Relaxed structures: Al0.4375Ga0.5625As/Cd0.625Mg0.375S0.5625Se0.4375 on In0.6875Al0.3125P(110)

Each layer is strained to the substrate's lattice, and an alloy is one quasirandom cell.

Bulk Cd0.625Mg0.375S0.5625Se0.4375, strained in its (110) plane (10 Cd, 6 Mg, 9 S and 7 Se atoms), relaxed in r2SCAN+rVV10:
32
Lattice="8.136 0 0 0 11.506 0 0 0 8.552" pbc="T T T"
Cd 3.994 0.013 1.049
Se 6.191 4.33 1.026
S 2.004 9.947 1.022
Cd 0.077 0.087 1.114
Se 1.941 4.251 1.094
Cd 4.042 5.801 1.115
Mg 0.027 5.92 1.065
Se 6.131 10.006 1.09
S 0.066 1.439 3.239
Se 4.007 1.455 3.241
S 0.027 7.045 3.243
S 4.049 7.15 3.241
Cd 2.007 8.637 3.203
Mg 1.953 2.94 3.29
Cd 6.168 2.944 3.263
Cd 6.136 8.552 3.271
S 1.939 4.282 5.327
Cd 4.039 5.695 5.302
S 6.136 10.004 5.329
Cd 0.027 11.502 5.299
S 6.184 4.35 5.386
Mg 0.02 5.795 5.36
S 2.006 9.939 5.382
Cd 4.052 11.419 5.363
Se 4.059 1.512 7.446
Mg 2.023 3.016 7.409
Mg 6.113 2.989 7.409
Cd 6.193 8.604 7.425
Se 0.01 1.487 7.451
S 0.088 7.098 7.455
Se 3.989 7.205 7.451
Mg 1.933 8.682 7.471

A superlattice of the two layers (14 Al, 32 As, 20 Cd, 18 Ga, 12 Mg, 18 S and 14 Se atoms), relaxed in r2SCAN:
128
Lattice="8.136 0 0 0 11.506 0 0 0 32.9731" pbc="T T T"
As 2.029 10.184 0.947
Al 4.044 0.069 1.034
As 2.02 4.44 0.97
As 6.12 4.456 0.959
Al 0.01 5.844 0.97
Al 0.028 0.076 1.052
Ga 4.065 5.773 1.096
As 6.11 10.255 1.051
As 4.066 1.618 2.941
As 0.006 7.365 2.913
As 0.008 1.617 2.957
Al 2.033 3.037 2.962
Ga 6.11 3.036 2.951
As 4.066 7.373 2.959
Al 2.03 8.791 2.953
Al 6.11 8.77 2.983
Ga 0.002 0.15 4.938
Ga 4.071 0.158 4.93
As 2.038 4.485 4.947
As 6.104 4.48 4.944
Ga 0.002 5.903 4.916
Ga 4.072 5.903 4.94
As 2.039 10.233 4.949
As 6.102 10.233 4.958
As 0.003 1.607 6.921
As 4.069 1.608 6.919
Ga 2.036 3.033 6.928
Ga 6.103 3.028 6.926
As 0.004 7.359 6.913
As 4.067 7.363 6.921
Al 2.034 8.785 6.936
Ga 6.104 8.778 6.936
Al 0.001 0.148 8.897
Al 4.071 0.146 8.895
As 2.033 4.485 8.92
As 6.107 4.485 8.914
Al 0.003 5.906 8.902
Ga 4.071 5.9 8.898
As 2.035 10.236 8.93
As 6.105 10.238 8.923
As 0.003 1.614 10.869
As 4.069 1.607 10.872
Al 2.039 3.027 10.901
Ga 6.101 3.032 10.902
As 0.003 7.362 10.889
As 4.07 7.364 10.878
Al 2.035 8.779 10.922
Al 6.105 8.775 10.902
Ga 0.005 0.146 12.839
Ga 4.066 0.151 12.854
As 2.036 4.503 12.882
As 6.105 4.508 12.888
Ga 0.009 5.929 12.896
Ga 4.066 5.921 12.868
As 2.033 10.235 12.922
As 6.106 10.24 12.889
As 0.006 1.583 14.807
As 4.064 1.598 14.817
Ga 6.11 2.944 14.774
Ga 2.027 2.955 14.775
As 4.051 7.385 14.817
Ga 6.135 8.665 14.777
As 0.021 7.305 14.914
Al 2.006 8.743 14.887
Cd 4.017 11.498 16.838
Cd 0.052 0.044 16.879
Se 6.144 4.185 16.918
Cd 4.049 5.804 16.851
S 2.019 9.861 16.903
Se 6.118 9.892 16.929
Se 1.985 4.138 16.963
Mg 0.009 5.759 17.002
S 0.078 1.272 19.112
Se 4.001 1.277 19.146
S 4.05 6.972 19.115
Cd 6.125 8.394 19.108
Cd 2.01 8.453 19.071
Mg 1.965 2.773 19.162
Cd 6.163 2.751 19.154
S 0.017 6.877 19.173
S 1.94 4.112 21.204
Cd 4.042 5.534 21.187
S 6.135 9.836 21.186
Cd 0.026 11.341 21.177
S 6.186 4.181 21.269
Mg 0.024 5.618 21.277
S 1.998 9.761 21.258
Cd 4.044 11.245 21.266
Se 0.004 1.318 23.341
Se 4.054 1.347 23.346
Mg 2.015 2.842 23.283
Mg 6.11 2.818 23.284
Se 3.99 7.042 23.344
Cd 6.193 8.449 23.294
S 0.087 6.933 23.361
Mg 1.933 8.515 23.353
S 1.999 9.791 25.446
Se 1.939 4.079 25.521
Se 6.183 4.159 25.451
Mg 0.022 5.737 25.508
Se 6.126 9.844 25.525
Cd 3.991 11.365 25.511
Cd 4.037 5.64 25.564
Cd 0.07 11.439 25.571
Cd 1.997 8.466 27.612
S 0.076 1.278 27.711
Se 4 1.291 27.719
Mg 1.957 2.79 27.72
Cd 6.168 2.773 27.683
S 0.021 6.866 27.687
S 4.044 6.98 27.702
Cd 6.134 8.386 27.705
S 1.941 4.129 29.755
S 6.183 4.183 29.803
Mg 0.012 5.624 29.807
Cd 4.047 5.552 29.786
S 1.997 9.764 29.794
S 6.138 9.828 29.772
Cd 4.052 11.233 29.831
Cd 0.017 11.336 29.776
Se 0 1.36 31.948
Se 4.066 1.357 31.933
Mg 2.032 2.919 31.864
Mg 6.101 2.914 31.872
S 0.041 6.985 31.911
Se 4.03 7.067 31.948
Mg 1.951 8.55 31.906
Cd 6.172 8.628 32.026
